Trigonal BaP2B2O7 from first principles

This crystal was built from BaSb2B2O7 (R32; itself a constructed crystal) by replacing Sb by P.

The geometry is from r2SCAN (our DFT code, 500 eV cutoff) under symmetry constraints. Single-point runs followed with the hybrid HSE06 (our DFT code).

Computing times, on virtual CPUs of a shared AMD EPYC server
Method | k-points | One run
r2SCAN (our DFT code) | 7×7×7 | 44 s on 1 CPU
r2SCAN (VASP) | 7×7×7 | not given
r2SCAN+D3(BJ)-ATM (our DFT code) | 7×7×7 | 27 s on 1 CPU
OFR2 (VASP) | 7×7×7 | not given
HSE06 (our DFT code) | 4×4×4 | 46 s on 1 CPU
DD-PBE0 (our DFT code) | 4×4×4 | 68 s on 1 CPU
One run is the wall time to compute the 12-atom cell from scratch, at fixed geometry with those k-points, plus any analysis of its bands, orbitals and charges, which differs between methods. One run of DD-PBE0 (our DFT code) leaves out the run for its permittivity.

The formation energy's elemental references include orthorhombic P. For the thermal conductivity, force constants were fitted to randomly displaced supercells, with k-meshes of their own, for the phonons' Boltzmann equation with three-phonon, four-phonon and isotope scattering. The crystal is perfect, ordered and at its 0 K volume, and conduction and scattering by electrons are left out. With r2SCAN or PBEsol, half of about 90 measured crystals came within a fifth and nine in ten within a factor of 2, not counting the softest and most anharmonic, for which no value is given. Heat that tunnels between modes is added, by Wigner's formula.

data_BaP2B2O7
_symmetry_space_group_name_H-M 'R-3m'
_symmetry_Int_Tables_number 166
_cell_length_a 4.818
_cell_length_b 4.818
_cell_length_c 21.668
_cell_angle_alpha 90
_cell_angle_beta 90
_cell_angle_gamma 120
loop_
_atom_site_label
_atom_site_fract_x
_atom_site_fract_y
_atom_site_fract_z
B1 0 0 0.4367
O1 0 0 0.5
O2 0.0042 0.5021 0.075
P1 0 0 0.22
Ba1 0 0 0

Property | Method and value
Band gap (eV) | r2SCAN gives 4.53, HSE06 gives 5.43
Formation energy (eV/atom) | r2SCAN gives −2.478
Volume per atom (Å³) | r2SCAN gives 12.10
Mean lattice thermal conductivity at 300 K (W/(m K)) | r2SCAN gives 7.52

In r2SCAN the gap is indirect; the valence edge is mainly O p, P s and P p. PBEsol in our DFT code disagrees on the mean lattice thermal conductivity at 300 K, giving 4.83 W/(m K).

At 0 K, r2SCAN finds no imaginary vibration at the zone centre, though the machine-learned potential PET-OMAD-S finds it unstable, with imaginary vibration at the zone centre (down to 27i cm⁻¹).